Relaxed crystal structures

W3B2 (Cmmm), no spin, relaxed in r2SCAN:
{"group": "Cmmm", "cell": {"a": 3.103, "b": 11.733, "c": 3.163}, "sites": [["W", "2a", 0, 0, 0], ["W", "4j", 0, 0.3558, 0.5], ["B", "4i", 0, 0.206, 0]]}

W3B2 (Cmmm), relaxed in r2SCAN:
{"group": "Cmmm", "cell": {"a": 3.103, "b": 11.733, "c": 3.163}, "sites": [["W", "2a", 0, 0, 0], ["W", "4j", 0, 0.3558, 0.5], ["B", "4i", 0, 0.206, 0]]}

W5B2 (Cmmm), no spin, relaxed in r2SCAN:
{"group": "Cmmm", "cell": {"a": 3.145, "b": 17.908, "c": 3.181}, "sites": [["W", "2a", 0, 0, 0], ["W", "4j", 0, 0.4141, 0.5], ["W", "4i", 0, 0.1809, 0], ["B", "4j", 0, 0.2783, 0.5]]}

W3B (Cmcm), no spin, relaxed in r2SCAN:
{"group": "Cmcm", "cell": {"a": 3.178, "b": 21.087, "c": 3.15}, "sites": [["W", "4c", 0, 0.0585, 0.25], ["W", "4c", 0, 0.3601, 0.25], ["W", "4c", 0, 0.2118, 0.25], ["B", "4c", 0, 0.4759, 0.25]]}

W7B2 (Cmmm), relaxed in r2SCAN:
{"group": "Cmmm", "cell": {"a": 3.155, "b": 24.252, "c": 3.178}, "sites": [["W", "2a", 0, 0, 0], ["W", "4j", 0, 0.4345, 0.5], ["W", "4i", 0, 0.1288, 0], ["W", "4j", 0, 0.301, 0.5], ["B", "4i", 0, 0.2292, 0]]}
